Relaxed crystal structures

Zn2SnSiAs4 (I-4), relaxed in r2SCANh:
{"group": "I-4", "cell": {"a": 5.73, "c": 11.315}, "sites": [["Zn", "2a", 0, 0, 0], ["Zn", "2c", 0, 0.5, 0.25], ["Sn", "2b", 0, 0, 0.5], ["Si", "2d", 0, 0.5, 0.75], ["As", "8g", 0.23, 0.2468, 0.8673]]}

Zn15Sn8GeSi8As32 (P-4), relaxed in r2SCANh:
{"group": "P-4", "cell": {"a": 11.484, "c": 11.401}, "sites": [["Ge", "1a", 0, 0, 0], ["Zn", "1c", 0.5, 0.5, 0], ["Zn", "2g", 0, 0.5, -0.0006], ["Zn", "4h", 0.2503, 0.2509, 0.5009], ["Zn", "4h", 0.0041, 0.2532, 0.2524], ["Zn", "4h", 0.4998, 0.2504, 0.2509], ["Sn", "1b", 0, 0, 0.5], ["Sn", "1d", 0.5, 0.5, 0.5], ["Sn", "2g", 0, 0.5, 0.4996], ["Sn", "4h", 0.2521, 0.252, 0.0019], ["Si", "4h", -0.0028, 0.2513, 0.748], ["Si", "4h", 0.4997, 0.2505, 0.7496], ["As", "4h", 0.118, 0.1255, 0.8625], ["As", "4h", 0.613, 0.1234, 0.8674], ["As", "4h", 0.1145, 0.6224, 0.8666], ["As", "4h", 0.6143, 0.6224, 0.8662], ["As", "4h", 0.3645, 0.3734, 0.3678], ["As", "4h", 0.8643, 0.3727, 0.3667], ["As", "4h", 0.3644, 0.8734, 0.3666], ["As", "4h", 0.8644, 0.8725, 0.3687]]}

Zn15PbSn8Si8As32 (P-4), relaxed in r2SCANh:
{"group": "P-4", "cell": {"a": 11.527, "c": 11.419}, "sites": [["Pb", "1a", 0, 0, 0], ["Zn", "1c", 0.5, 0.5, 0], ["Zn", "2g", 0, 0.5, -0.0003], ["Zn", "4h", 0.2504, 0.2506, 0.5008], ["Zn", "4h", 0.0048, 0.2551, 0.256], ["Zn", "4h", 0.4994, 0.2506, 0.2506], ["Sn", "1b", 0, 0, 0.5], ["Sn", "1d", 0.5, 0.5, 0.5], ["Sn", "2g", 0, 0.5, 0.4976], ["Sn", "4h", 0.2537, 0.2539, 0], ["Si", "4h", -0.0002, 0.2556, 0.7452], ["Si", "4h", 0.5001, 0.2505, 0.7498], ["As", "4h", 0.1301, 0.1377, 0.8488], ["As", "4h", 0.6142, 0.1239, 0.8678], ["As", "4h", 0.1151, 0.623, 0.8677], ["As", "4h", 0.6129, 0.6215, 0.8664], ["As", "4h", 0.3648, 0.3736, 0.3678], ["As", "4h", 0.8642, 0.3742, 0.3673], ["As", "4h", 0.368, 0.8733, 0.3697], ["As", "4h", 0.8633, 0.8743, 0.3686]]}

TiZn16Sn7Si8As32 (P-4), relaxed in r2SCANh:
{"group": "P-4", "cell": {"a": 11.43, "c": 11.319}, "sites": [["Zn", "1a", 0, 0, 0], ["Zn", "1c", 0.5, 0.5, 0], ["Zn", "2g", 0, 0.5, 0.0019], ["Zn", "4h", 0.2466, 0.2492, 0.4988], ["Zn", "4h", 0.0005, 0.2479, 0.2527], ["Zn", "4h", 0.4994, 0.2503, 0.2497], ["Ti", "1b", 0, 0, 0.5], ["Sn", "1d", 0.5, 0.5, 0.5], ["Sn", "2g", 0, 0.5, 0.5004], ["Sn", "4h", 0.2498, 0.25, 0.0003], ["Si", "4h", 0.0003, 0.2504, 0.7503], ["Si", "4h", 0.4995, 0.2494, 0.7493], ["As", "4h", 0.1152, 0.1232, 0.8673], ["As", "4h", 0.6163, 0.1227, 0.8654], ["As", "4h", 0.1148, 0.6228, 0.8681], ["As", "4h", 0.6149, 0.6234, 0.8673], ["As", "4h", 0.364, 0.3727, 0.3675], ["As", "4h", 0.8651, 0.3722, 0.3686], ["As", "4h", 0.3657, 0.8728, 0.3668], ["As", "4h", 0.8692, 0.8829, 0.3719]]}
